Relaxed structures from a DFT study of these cases:
- rutile TiO2 with 1 Y for Ti and 1 F for O in 16 formula units; lowest arrangement found, stress-free
- anatase TiO2 with 1 Y for Ti and 1 F for O in 16 formula units; lowest arrangement found, stress-free
- α-PbO2-type TiO2 with 1 Y for Ti and 1 F for O in 16 formula units; lowest arrangement found, stress-free

They can include metastable forms, forms that only their symmetry keeps from distorting, and reference structures, such as a clean host or a free molecule. Many lattices were held, and may come from another functional. Learned potentials proposed many of the starting structures, and made any amorphous part.

A crystal, started in the rutile structure (Ti15YO31F), loosely relaxed in PBEsol with the lattice free:
{"group": "Cm", "cell": {"a": 12.943, "b": 11.943, "c": 9.259, "beta": 134.34}, "sites": [["F", "2a", 0.0238, 0, 0.2967], ["O", "2a", 0.0241, 0.5, 0.812], ["O", "2a", 0.0391, 0, 0.8121], ["O", "2a", 0.0405, 0.5, 0.33], ["O", "2a", 0.2099, 0, 0.6689], ["O", "2a", 0.2182, 0.5, 0.1973], ["O", "2a", 0.2263, 0.5, 0.7018], ["O", "2a", 0.2301, 0, 0.1972], ["O", "4b", 0.0292, 0.25, 0.8077], ["O", "4b", 0.0332, 0.25, 0.3152], ["O", "4b", 0.2248, 0.2502, 0.6986], ["O", "4b", 0.2264, 0.25, 0.2021], ["O", "4b", 0.276, 0.1241, 0.4971], ["O", "4b", 0.2762, 0.1455, 0.0065], ["O", "4b", 0.2796, 0.3795, 0.0052], ["O", "4b", 0.2813, 0.3755, 0.5065], ["O", "4b", 0.4721, 0.3758, 0.4971], ["O", "4b", 0.476, 0.1246, 0.5063], ["O", "4b", 0.4765, 0.3796, 0.0051], ["O", "4b", 0.4809, 0.1451, 0.0063], ["Ti", "2a", 0.364, 0, 0.4788], ["Ti", "2a", 0.366, 0.5, 0.4787], ["Ti", "2a", 0.3668, 0.5, 0.9831], ["Ti", "4b", 0.117, 0.3738, 0.9873], ["Ti", "4b", 0.1209, 0.1263, 0.9873], ["Ti", "4b", 0.1282, 0.3764, 0.5051], ["Ti", "4b", 0.1357, 0.1344, 0.5204], ["Ti", "4b", 0.3658, 0.2499, 0.4805], ["Ti", "4b", 0.3873, 0.2567, 0.0237], ["Y", "2a", 0.3739, 0, 0.998]]}

A crystal, started in the rutile structure (Ti15YO31F), loosely relaxed in PBEsol with the lattice free:
{"group": "Cm", "cell": {"a": 11.941, "b": 12.94, "c": 8.905, "beta": 131.93}, "sites": [["F", "2a", 0.0265, 0, 0.3073], ["O", "2a", 0.0288, 0.5, 0.3084], ["O", "2a", 0.22, 0, 0.6942], ["O", "2a", 0.2207, 0.5, 0.6911], ["O", "2a", 0.2778, 0.5, 0.3054], ["O", "2a", 0.2924, 0, 0.3377], ["O", "2a", 0.4626, 0.5, 0.6776], ["O", "2a", 0.482, 0, 0.7083], ["O", "4b", 0.0019, 0.347, 0.5043], ["O", "4b", 0.0042, 0.4014, 0.0019], ["O", "4b", 0.0293, 0.243, 0.8108], ["O", "4b", 0.2228, 0.2434, 0.1968], ["O", "4b", 0.2471, 0.4012, 0.0035], ["O", "4b", 0.2482, 0.3475, 0.4955], ["O", "4b", 0.2533, 0.1518, 0.5073], ["O", "4b", 0.2705, 0.1024, 0.0043], ["O", "4b", 0.2765, 0.2498, 0.8058], ["O", "4b", 0.4749, 0.2497, 0.2], ["O", "4b", 0.48, 0.3979, 0.0045], ["O", "4b", 0.4969, 0.3484, 0.4953], ["Ti", "2a", 0.0004, 0.5, 0.4956], ["Ti", "2a", 0.0022, 0, 0.5142], ["Ti", "2a", 0.1328, 0.5, 0.0163], ["Ti", "2a", 0.2425, 0.5, 0.4857], ["Ti", "2a", 0.2795, 0, 0.5383], ["Ti", "2a", 0.3537, 0.5, 0.9721], ["Ti", "2a", 0.3764, 0, 0.9949], ["Ti", "4b", 0.114, 0.2491, 0.4792], ["Ti", "4b", 0.2408, 0.2486, 0.9861], ["Ti", "4b", 0.3632, 0.2493, 0.4779], ["Ti", "4b", 0.4877, 0.2517, 0.9856], ["Y", "2a", 0.1277, 0, 0.0108]]}

A crystal, started in the rutile structure (1 F, 31 O, 15 Ti and 1 Y atoms), loosely relaxed in PBEsol with the lattice free:
48
Lattice="4.5762 4.5741 5.9729 4.5743 4.576 -5.9729 -4.6766 4.6765 -5.9743" pbc="T T T"
O 0.837 8.303 -10.465
O -1.479 7.823 -8.979
Ti -0.052 9.196 -9.017
O 1.319 10.62 -8.982
Ti -2.295 6.861 -7.479
Ti 2.123 7.019 -7.531
O 0.764 8.379 -7.457
Ti 2.28 11.436 -7.477
O 1.259 5.998 -6.227
O 3.136 7.872 -6.21
O -3.256 6.044 -5.975
O 3.096 12.398 -5.978
O 0.904 3.802 -4.49
O 3.776 5.366 -4.491
O -0.914 5.586 -4.493
Ti -2.275 6.868 -4.492
Y 2.247 6.86 -4.491
O 5.346 8.239 -4.49
F 0.712 8.429 -4.493
O 3.556 10.058 -4.493
Ti 2.276 11.417 -4.491
O -1.448 3.24 -3.044
Ti 0.02 4.557 -2.975
Ti 4.575 9.111 -2.978
O 5.898 10.586 -3.043
O 1.26 5.998 -2.755
O 3.137 7.871 -2.773
O 0.851 3.707 -1.502
O 3.645 5.498 -1.543
O -0.994 5.551 -1.504
Ti 2.125 7.018 -1.451
O 5.427 8.282 -1.505
O 0.766 8.378 -1.527
O 3.581 10.127 -1.508
Ti 4.416 4.726 -0.132
O 3.164 3.206 -0.005
Ti -0.002 4.537 -0.018
O 1.323 6.01 0.033
O 5.934 5.979 -0.002
O 3.129 7.814 0.034
Ti 4.594 9.133 -0.02
Ti -0.05 9.194 0.033
O 3.644 5.494 1.482
Ti 2.257 6.87 1.483
O 3.164 3.205 2.969
O 5.934 5.979 2.966
Ti 4.417 4.725 3.097
O 3.646 5.497 4.507

A crystal, started in the rutile structure (Ti15YO31F), loosely relaxed in PBEsol with the lattice free:
{"group": "Cm", "cell": {"a": 11.94, "b": 12.94, "c": 8.914, "beta": 131.96}, "sites": [["F", "2a", 0.0202, 0, 0.2913], ["O", "2a", 0.0212, 0.5, 0.2914], ["O", "2a", 0.2132, 0.5, 0.6739], ["O", "2a", 0.2134, 0, 0.6773], ["O", "2a", 0.2713, 0.5, 0.2893], ["O", "2a", 0.2851, 0, 0.321], ["O", "2a", 0.4556, 0.5, 0.6607], ["O", "2a", 0.4751, 0, 0.6925], ["O", "4b", 0.022, 0.2439, 0.793], ["O", "4b", 0.2146, 0.2424, 0.1785], ["O", "4b", 0.241, 0.4014, 0.9885], ["O", "4b", 0.2427, 0.3475, 0.4829], ["O", "4b", 0.2492, 0.1519, 0.4954], ["O", "4b", 0.2624, 0.1023, 0.9852], ["O", "4b", 0.2696, 0.25, 0.7889], ["O", "4b", 0.467, 0.2497, 0.183], ["O", "4b", 0.472, 0.3978, 0.986], ["O", "4b", 0.4929, 0.3481, 0.4838], ["O", "4b", 0.4963, 0.1527, 0.4919], ["O", "4b", 0.4981, 0.0987, 0.9871], ["Ti", "2a", 0.1258, 0.5, 0.9986], ["Ti", "2a", 0.2349, 0.5, 0.4677], ["Ti", "2a", 0.2725, 0, 0.521], ["Ti", "2a", 0.3463, 0.5, 0.954], ["Ti", "2a", 0.3679, 0, 0.975], ["Ti", "2a", 0.4934, 0, 0.478], ["Ti", "2a", 0.4946, 0.5, 0.497], ["Ti", "4b", 0.0016, 0.2484, 0.0039], ["Ti", "4b", 0.1313, 0.2493, 0.5103], ["Ti", "4b", 0.2546, 0.2486, 0.0043], ["Ti", "4b", 0.3821, 0.25, 0.5122], ["Y", "2a", 0.121, 0, 0.9945]]}

A crystal, started in the rutile structure (Ti15YO31F), relaxed in PBEsol with the lattice free:
{"group": "Cm", "cell": {"a": 11.918, "b": 13.069, "c": 8.843, "beta": 132.25}, "sites": [["F", "2a", 0.0979, 0.5, 0.7063], ["O", "2a", 0.1099, 0, 0.7066], ["O", "2a", 0.154, 0, 0.3092], ["O", "2a", 0.1791, 0.5, 0.2959], ["O", "2a", 0.3522, 0, 0.7025], ["O", "2a", 0.3663, 0.5, 0.7035], ["O", "2a", 0.3741, 0, 0.2913], ["O", "2a", 0.414, 0.5, 0.3122], ["O", "4b", 0.1078, 0.2483, 0.2048], ["O", "4b", 0.1273, 0.099, 0.0007], ["O", "4b", 0.1325, 0.1484, 0.5078], ["O", "4b", 0.1325, 0.4023, 0.9984], ["O", "4b", 0.1358, 0.3359, 0.5117], ["O", "4b", 0.1638, 0.2462, 0.8155], ["O", "4b", 0.3557, 0.2515, 0.2046], ["O", "4b", 0.3791, 0.4027, 0.0002], ["O", "4b", 0.3842, 0.3466, 0.5131], ["O", "4b", 0.3872, 0.1509, 0.5131], ["O", "4b", 0.393, 0.0962, 0.0263], ["O", "4b", 0.4104, 0.2459, 0.8156], ["Ti", "2a", 0.0041, 0, 0.9888], ["Ti", "2a", 0.0182, 0.5, 0.0009], ["Ti", "2a", 0.1375, 0, 0.5185], ["Ti", "2a", 0.2636, 0, 0.0051], ["Ti", "2a", 0.2767, 0.5, 0.0308], ["Ti", "2a", 0.3589, 0, 0.4861], ["Ti", "2a", 0.387, 0.5, 0.5118], ["Ti", "4b", 0.0164, 0.246, 0.5154], ["Ti", "4b", 0.1428, 0.2472, 0.0112], ["Ti", "4b", 0.2665, 0.2468, 0.5146], ["Ti", "4b", 0.3941, 0.2497, 0.014], ["Y", "2a", 0.1137, 0.5, 0.4692]]}

A crystal, started in the rutile structure (Ti15YO31F), relaxed in r2SCAN+rVV10 with the lattice free:
{"group": "Cm", "cell": {"a": 11.951, "b": 13.041, "c": 8.85, "beta": 132.41}, "sites": [["F", "2a", 0.0989, 0.5, 0.7059], ["O", "2a", 0.1108, 0, 0.7054], ["O", "2a", 0.1551, 0, 0.3081], ["O", "2a", 0.1797, 0.5, 0.2943], ["O", "2a", 0.3533, 0, 0.7021], ["O", "2a", 0.3672, 0.5, 0.7033], ["O", "2a", 0.3748, 0, 0.2908], ["O", "2a", 0.4146, 0.5, 0.3112], ["O", "4b", 0.1084, 0.2481, 0.2036], ["O", "4b", 0.128, 0.0989, 0.9994], ["O", "4b", 0.133, 0.4023, 0.9974], ["O", "4b", 0.1339, 0.1483, 0.5075], ["O", "4b", 0.1366, 0.3356, 0.5114], ["O", "4b", 0.1654, 0.246, 0.8157], ["O", "4b", 0.3563, 0.2518, 0.2035], ["O", "4b", 0.3794, 0.4028, 0.9989], ["O", "4b", 0.3856, 0.3468, 0.5128], ["O", "4b", 0.3892, 0.151, 0.5131], ["O", "4b", 0.3943, 0.0959, 0.0268], ["O", "4b", 0.4117, 0.2457, 0.8155], ["Ti", "2a", 0.0009, 0, 0.9878], ["Ti", "2a", 0.0158, 0.5, 0.9999], ["Ti", "2a", 0.1374, 0, 0.5165], ["Ti", "2a", 0.2599, 0, 0.0036], ["Ti", "2a", 0.2741, 0.5, 0.0293], ["Ti", "2a", 0.3601, 0, 0.4858], ["Ti", "2a", 0.3877, 0.5, 0.5111], ["Ti", "4b", 0.0153, 0.2466, 0.5195], ["Ti", "4b", 0.1383, 0.2473, 0.0142], ["Ti", "4b", 0.2657, 0.2463, 0.5194], ["Ti", "4b", 0.3895, 0.249, 0.0167], ["Y", "2a", 0.1138, 0.5, 0.4667]]}

A crystal, started in the rutile structure (Ti15YO31F), relaxed in LDA with the lattice free:
{"group": "Cm", "cell": {"a": 11.825, "b": 12.933, "c": 8.766, "beta": 132.38}, "sites": [["F", "2a", 0.1002, 0.5, 0.7036], ["O", "2a", 0.112, 0, 0.7059], ["O", "2a", 0.155, 0, 0.3075], ["O", "2a", 0.1819, 0.5, 0.2929], ["O", "2a", 0.3532, 0, 0.7032], ["O", "2a", 0.3639, 0.5, 0.7014], ["O", "2a", 0.3718, 0, 0.2899], ["O", "2a", 0.4139, 0.5, 0.3103], ["O", "4b", 0.1109, 0.2482, 0.2066], ["O", "4b", 0.1271, 0.0989, 0.9977], ["O", "4b", 0.1326, 0.402, 0.9957], ["O", "4b", 0.134, 0.1485, 0.5073], ["O", "4b", 0.1383, 0.3366, 0.5142], ["O", "4b", 0.1674, 0.2455, 0.8176], ["O", "4b", 0.3576, 0.2515, 0.2065], ["O", "4b", 0.3801, 0.4024, 0.0002], ["O", "4b", 0.3873, 0.3469, 0.5157], ["O", "4b", 0.3912, 0.1508, 0.5163], ["O", "4b", 0.3972, 0.0956, 0.0317], ["O", "4b", 0.4124, 0.2453, 0.8174], ["Ti", "2a", 0.013, 0.5, 0.9995], ["Ti", "2a", 0.1349, 0, 0.5117], ["Ti", "2a", 0.2576, 0, 0.0028], ["Ti", "2a", 0.2712, 0.5, 0.0268], ["Ti", "2a", 0.3626, 0, 0.4905], ["Ti", "2a", 0.3896, 0.5, 0.5144], ["Ti", "2a", 0.4994, 0.5, 0.9875], ["Ti", "4b", 0.0133, 0.2471, 0.5153], ["Ti", "4b", 0.1366, 0.2479, 0.0114], ["Ti", "4b", 0.2638, 0.2465, 0.5155], ["Ti", "4b", 0.3882, 0.2495, 0.0148], ["Y", "2a", 0.1093, 0.5, 0.4569]]}

A crystal, started in the columbite structure (1 F, 31 O, 15 Ti and 1 Y atoms), loosely relaxed in PBEsol with the lattice free:
48
Lattice="4.5712 5.5033 0.0338 4.6224 -5.5458 0.0259 -0.0644 -0.007 -9.8227" pbc="T T T"
O 3.306 -3.429 -9.421
O 3.501 -0.685 -9.43
O 8.095 -0.681 -9.359
O 3.323 2.107 -9.369
Ti 4.539 -4.546 -8.579
Ti 4.52 0.933 -8.551
Ti 2.3 -1.777 -8.498
Ti 6.826 -1.806 -8.542
O 5.816 -3.445 -7.751
O 0.986 -0.671 -7.84
O 5.769 2.095 -7.761
O 5.595 -0.693 -7.692
O 3.306 -2.104 -6.954
O 3.518 0.617 -6.967
O 3.251 3.407 -6.964
O 8.084 0.637 -6.937
Ti 2.294 1.774 -6.174
Ti 4.525 4.519 -6.154
Ti 6.781 1.73 -6.138
Ti 4.605 -1.046 -6.044
O 1.122 0.546 -5.529
O 5.571 0.566 -5.284
O 5.696 3.387 -5.295
O 5.747 -2.25 -5.171
O 3.096 -3.322 -4.628
O 3.514 -0.677 -4.473
O 8.09 -0.744 -4.531
O 3.31 2.044 -4.491
Y 4.654 -4.433 -3.74
Ti 2.215 -1.822 -3.728
Ti 4.53 0.93 -3.653
Ti 6.93 -1.826 -3.573
O 1.064 -0.703 -2.776
O 5.657 -0.676 -2.814
O 5.811 2.045 -2.779
O 6.06 -3.311 -2.647
O 3.399 -2.206 -2.111
O 3.565 0.604 -2.013
O 3.418 3.463 -2.001
F 8.027 0.566 -1.881
Ti 4.604 -1.061 -1.232
Ti 2.356 1.776 -1.156
Ti 6.735 1.881 -1.103
Ti 4.641 4.506 -1.113
O 5.644 0.623 -0.36
O 1.029 0.665 -0.418
O 5.877 -2.108 -0.327
O 5.857 3.37 -0.331

A crystal, started in the columbite structure (1 F, 31 O, 15 Ti and 1 Y atoms), loosely relaxed in PBEsol with the lattice free:
48
Lattice="4.5805 5.5111 0.0386 4.6024 -5.5293 0.0279 -0.0717 -0.0096 -9.8547" pbc="T T T"
O 3.359 -3.332 -9.525
O 8.098 -0.659 -9.373
F 3.435 2.069 -9.37
O 3.401 -0.568 -9.236
Ti 4.571 -4.502 -8.62
Ti 2.23 -1.79 -8.602
Ti 6.881 -1.784 -8.478
Ti 4.674 0.825 -8.478
O 0.988 -0.637 -7.784
O 5.846 -3.455 -7.728
O 5.609 -0.676 -7.718
O 5.821 2.08 -7.742
O 3.306 -2.112 -6.966
O 8.096 0.648 -6.977
O 3.522 0.642 -6.899
O 3.331 3.379 -6.941
Ti 4.58 4.552 -6.152
Ti 2.274 1.764 -6.12
Ti 6.843 1.75 -6.119
Ti 4.494 -1.024 -6.038
O 5.809 -2.128 -5.292
O 0.999 0.648 -5.301
O 5.579 0.646 -5.337
O 5.764 3.383 -5.325
O 3.292 -3.455 -4.545
O 3.477 -0.692 -4.498
O 8.12 -0.644 -4.494
O 3.274 2.088 -4.504
Ti 4.49 -4.577 -3.701
Ti 2.153 -1.807 -3.695
Ti 6.881 -1.785 -3.691
Ti 4.543 0.957 -3.681
O 5.698 -0.593 -3.019
O 0.983 -0.63 -2.867
O 5.742 -3.362 -2.761
O 5.722 2.086 -2.836
O 3.131 -2.232 -2.196
O 3.495 0.692 -2.087
O 8.095 0.633 -2.005
O 3.306 3.432 -2.042
Ti 2.218 1.799 -1.334
Y 4.615 -1.115 -1.178
Ti 6.861 1.806 -1.226
Ti 4.561 4.54 -1.175
O 1.04 0.652 -0.413
O 5.683 0.7 -0.266
O 5.824 3.443 -0.343
O 6.116 -2.291 -0.182

A crystal, started in the columbite structure (1 F, 31 O, 15 Ti and 1 Y atoms), loosely relaxed in PBEsol with the lattice free:
48
Lattice="4.5822 5.5107 -0.0239 4.6014 -5.5265 -0.0148 0.0417 0.0082 -9.8495" pbc="T T T"
O 3.376 -3.406 -9.455
O 3.616 -0.691 -9.494
O 8.215 -0.671 -9.459
O 3.406 2.075 -9.469
Ti 6.933 -1.806 -8.659
Ti 4.756 0.994 -8.74
Ti 4.586 -4.536 -8.6
Ti 2.357 -1.728 -8.579
O 5.79 -3.331 -7.97
O 5.765 -0.655 -7.826
O 5.899 2.127 -7.81
O 1.147 -0.575 -7.677
O 3.744 0.517 -7.193
O 3.394 -2.108 -6.974
O 8.162 0.679 -6.994
O 3.385 3.466 -7.04
Ti 4.56 -0.829 -6.276
Y 2.318 1.656 -6.154
Ti 6.911 1.792 -6.148
Ti 4.564 4.546 -6.11
F 5.808 -2.072 -5.278
O 5.651 0.666 -5.343
O 5.847 3.396 -5.338
O 0.849 0.528 -5.146
O 3.496 -0.581 -4.638
O 3.346 -3.389 -4.508
O 8.045 -0.704 -4.512
O 3.434 2.176 -4.333
Ti 2.284 -1.752 -3.707
Ti 4.624 0.966 -3.665
Ti 4.555 -4.546 -3.633
Ti 6.997 -1.818 -3.513
O 5.864 -3.439 -2.858
O 5.62 -0.688 -2.886
O 5.869 2.106 -2.868
O 1.046 -0.685 -2.807
O 3.349 -2.117 -2.097
O 3.553 0.635 -2.06
O 8.116 0.615 -2.038
O 3.364 3.417 -1.973
Ti 4.615 -1.012 -1.256
Ti 6.934 1.809 -1.268
Ti 2.308 1.734 -1.199
Ti 4.655 4.564 -1.159
O 5.876 -2.119 -0.469
O 5.68 0.621 -0.47
O 1.053 0.634 -0.378
O 5.856 3.405 -0.365

A crystal, started in the columbite structure (1 F, 31 O, 15 Ti and 1 Y atoms), loosely relaxed in PBEsol with the lattice free:
48
Lattice="4.5871 5.5121 0.0215 4.6036 -5.5259 0.0318 -0.0575 0.0092 -9.8448" pbc="T T T"
O 3.31 2.148 -9.454
O 3.336 -3.379 -9.36
O 8.108 -0.665 -9.43
O 3.555 -0.637 -9.329
Ti 6.98 -1.894 -8.658
Ti 4.571 -4.56 -8.566
Ti 2.274 -1.755 -8.582
Ti 4.518 1.037 -8.619
O 5.783 -3.385 -7.793
F 5.626 -0.676 -7.8
O 5.789 2.096 -7.75
O 1.001 -0.651 -7.737
O 8.107 0.638 -6.954
O 3.505 0.675 -6.994
O 3.279 3.454 -7.021
O 3.268 -2.085 -6.948
Ti 2.193 1.788 -6.194
Ti 6.862 1.761 -6.152
Ti 4.576 4.496 -6.097
Ti 4.457 -0.96 -6.041
O 5.668 0.556 -5.49
O 5.714 -2.098 -5.325
O 0.981 0.616 -5.338
O 5.732 3.322 -5.18
O 3.101 2.241 -4.677
O 3.306 -3.456 -4.495
O 3.471 -0.704 -4.531
O 8.105 -0.651 -4.474
Ti 4.539 -4.571 -3.69
Ti 6.825 -1.799 -3.717
Ti 2.291 -1.844 -3.568
Y 4.571 1.123 -3.648
O 1.05 -0.65 -2.853
O 5.823 -3.456 -2.846
O 5.671 -0.702 -2.757
O 6.033 2.232 -2.622
O 3.394 3.33 -2.149
O 3.444 -2.099 -1.993
O 8.168 0.607 -1.994
O 3.453 0.573 -1.833
Ti 2.212 1.771 -1.284
Ti 4.633 -0.96 -1.164
Ti 4.612 4.48 -1.248
Ti 6.998 1.766 -1.107
O 5.891 -2.105 -0.356
O 1.036 0.649 -0.379
O 5.678 0.668 -0.312
O 5.87 3.45 -0.314

A crystal, started in the columbite structure (1 F, 31 O, 15 Ti and 1 Y atoms), loosely relaxed in PBEsol with the lattice free:
48
Lattice="4.586 5.5136 0.0411 4.6038 -5.5284 0.0314 -0.0782 -0.0087 -9.8474" pbc="T T T"
F 3.28 2.05 -9.465
O 3.258 -3.427 -9.423
O 8.048 -0.711 -9.407
O 3.516 -0.636 -9.42
Ti 4.543 -4.555 -8.615
Ti 2.276 -1.771 -8.63
Ti 6.721 -1.756 -8.598
Ti 4.664 0.909 -8.468
O 1.087 -0.563 -7.986
O 5.713 -3.412 -7.792
O 5.579 -0.586 -7.717
O 5.737 2.176 -7.64
O 3.103 3.266 -7.18
O 8.06 0.699 -6.989
O 3.307 -2.059 -6.95
O 3.495 0.644 -6.943
Ti 2.227 1.806 -6.186
Y 4.56 4.399 -6.142
Ti 4.505 -0.973 -6.025
Ti 6.92 1.797 -6.022
O 5.831 -2.07 -5.279
O 1.056 0.709 -5.263
O 5.623 0.652 -5.264
O 6.021 3.281 -5.098
O 3.385 2.197 -4.597
O 3.433 -3.422 -4.478
O 3.548 -0.613 -4.451
O 8.042 -0.575 -4.291
Ti 4.561 -4.607 -3.665
Ti 4.593 1.051 -3.672
Ti 2.31 -1.799 -3.592
Ti 6.847 -1.774 -3.632
O 5.86 -3.431 -2.843
O 1.05 -0.672 -2.834
O 5.627 -0.636 -2.803
O 5.861 2.083 -2.762
O 3.555 0.667 -2.052
O 3.384 -2.12 -1.983
O 3.327 3.4 -2.033
O 8.154 0.656 -1.942
Ti 2.214 1.784 -1.351
Ti 4.599 -0.945 -1.199
Ti 4.581 4.515 -1.176
Ti 6.929 1.78 -1.146
O 1.038 0.68 -0.462
O 5.846 -2.133 -0.394
O 5.648 0.668 -0.293
O 5.84 3.416 -0.343

A crystal, started in the columbite structure (1 F, 31 O, 15 Ti and 1 Y atoms), relaxed in PBEsol with the lattice free:
48
Lattice="4.5992 5.5264 0.0245 4.5723 -5.5041 0.041 -0.0707 0.0149 -9.8478" pbc="T T T"
O 3.235 -3.398 -9.403
O 8.023 -0.651 -9.389
O 3.476 -0.605 -9.436
O 3.229 2.118 -9.442
Ti 6.65 -1.733 -8.76
Ti 4.531 -4.511 -8.584
Ti 2.263 -1.76 -8.606
Ti 4.487 1.054 -8.547
O 1.074 -0.546 -7.953
O 5.55 -0.604 -7.77
O 5.709 -3.366 -7.738
O 5.699 2.223 -7.64
F 3.139 3.314 -7.167
O 3.282 -2.044 -6.954
O 3.479 0.695 -6.951
O 8.054 0.73 -6.981
Ti 4.544 -0.946 -6.116
Ti 2.147 1.759 -6.102
Ti 6.884 1.833 -6.075
Y 4.578 4.447 -6.103
O 5.837 -2.066 -5.316
O 5.622 0.657 -5.296
O 1.069 0.664 -5.219
O 6.01 3.288 -5.1
O 3.382 2.2 -4.616
O 3.411 -3.423 -4.47
O 3.55 -0.615 -4.492
O 8.014 -0.552 -4.261
Ti 4.625 1.043 -3.709
Ti 2.341 -1.773 -3.616
Ti 6.847 -1.771 -3.605
Ti 4.512 -4.542 -3.543
O 5.84 -3.41 -2.806
O 1.041 -0.682 -2.815
O 5.594 -0.621 -2.825
O 5.846 2.08 -2.775
O 3.539 0.661 -2.078
O 3.355 -2.115 -1.991
O 3.336 3.407 -2.037
O 8.126 0.676 -1.919
Ti 4.504 -0.879 -1.248
Ti 2.271 1.763 -1.25
Ti 4.587 4.52 -1.189
Ti 6.852 1.799 -1.118
O 5.773 -2.098 -0.424
O 1.027 0.664 -0.439
O 5.841 3.416 -0.351
O 5.618 0.674 -0.317

A crystal, started in the columbite structure (1 F, 31 O, 15 Ti and 1 Y atoms), loosely relaxed in r2SCAN+rVV10 with the lattice free:
48
Lattice="4.5968 5.5235 0.0262 4.5739 -5.5045 0.0411 -0.0725 0.0133 -9.8606" pbc="T T T"
O 3.228 2.119 -9.458
O 3.235 -3.397 -9.414
O 8.019 -0.655 -9.401
O 3.472 -0.603 -9.45
Ti 6.644 -1.734 -8.77
Ti 4.525 -4.518 -8.595
Ti 2.259 -1.757 -8.618
Ti 4.484 1.055 -8.558
O 1.076 -0.545 -7.958
O 5.552 -0.6 -7.776
O 5.698 -3.367 -7.749
O 5.688 2.23 -7.64
F 3.129 3.301 -7.186
O 3.283 -2.049 -6.962
O 3.474 0.691 -6.962
O 8.044 0.716 -6.989
Ti 4.543 -0.945 -6.124
Ti 2.14 1.755 -6.114
Ti 6.889 1.829 -6.079
Y 4.571 4.421 -6.109
O 5.836 -2.069 -5.324
O 5.625 0.653 -5.298
O 1.071 0.658 -5.228
O 6.01 3.278 -5.094
O 3.388 2.209 -4.63
O 3.423 -3.415 -4.477
O 3.548 -0.609 -4.498
O 8.008 -0.55 -4.267
Ti 4.624 1.046 -3.715
Ti 4.514 -4.545 -3.551
Ti 2.345 -1.772 -3.619
Ti 6.845 -1.769 -3.608
O 5.84 -3.409 -2.81
O 1.045 -0.679 -2.817
O 5.597 -0.619 -2.823
O 5.844 2.081 -2.773
O 3.534 0.656 -2.082
O 3.359 -2.119 -1.993
O 3.337 3.399 -2.041
O 8.123 0.668 -1.923
Ti 2.27 1.759 -1.251
Ti 4.506 -0.882 -1.247
Ti 4.587 4.515 -1.191
Ti 6.854 1.793 -1.119
O 5.768 -2.104 -0.42
O 1.029 0.659 -0.437
O 5.622 0.667 -0.313
O 5.835 3.408 -0.346

A crystal, started in the columbite structure (1 F, 31 O, 15 Ti and 1 Y atoms), loosely relaxed in LDA with the lattice free:
48
Lattice="4.5605 5.4606 0.03 4.5443 -5.4472 0.0408 -0.0764 0.0097 -9.7734" pbc="T T T"
O 3.446 -0.602 -9.359
O 3.193 2.091 -9.37
O 3.207 -3.368 -9.326
O 7.962 -0.653 -9.307
Ti 6.591 -1.731 -8.691
Ti 4.49 -4.483 -8.518
Ti 2.238 -1.756 -8.534
Ti 4.451 1.031 -8.483
O 1.062 -0.54 -7.884
O 5.663 -3.331 -7.68
O 5.503 -0.599 -7.71
O 5.648 2.197 -7.569
F 3.102 3.262 -7.122
O 3.256 -2.034 -6.896
O 3.449 0.677 -6.895
O 7.989 0.698 -6.92
Ti 4.51 -0.934 -6.065
Ti 2.12 1.733 -6.066
Ti 6.841 1.809 -6.018
Y 4.528 4.366 -6.048
O 5.794 -2.052 -5.276
O 5.578 0.638 -5.256
O 1.054 0.644 -5.177
O 5.961 3.24 -5.046
O 3.358 2.184 -4.595
O 3.523 -0.601 -4.453
O 3.392 -3.378 -4.436
O 7.953 -0.547 -4.222
Ti 4.586 1.03 -3.684
Ti 2.328 -1.759 -3.58
Ti 6.789 -1.767 -3.578
Ti 4.485 -4.507 -3.522
O 5.802 -3.377 -2.789
O 1.033 -0.672 -2.791
O 5.551 -0.615 -2.806
O 5.805 2.056 -2.747
O 3.513 0.651 -2.066
O 3.331 -2.101 -1.966
O 3.305 3.362 -2.021
O 8.068 0.653 -1.894
Ti 4.479 -0.863 -1.23
Ti 2.254 1.746 -1.239
Ti 4.55 4.469 -1.173
Ti 6.81 1.78 -1.11
O 5.73 -2.087 -0.426
O 1.015 0.649 -0.434
O 5.575 0.655 -0.313
O 5.794 3.369 -0.335
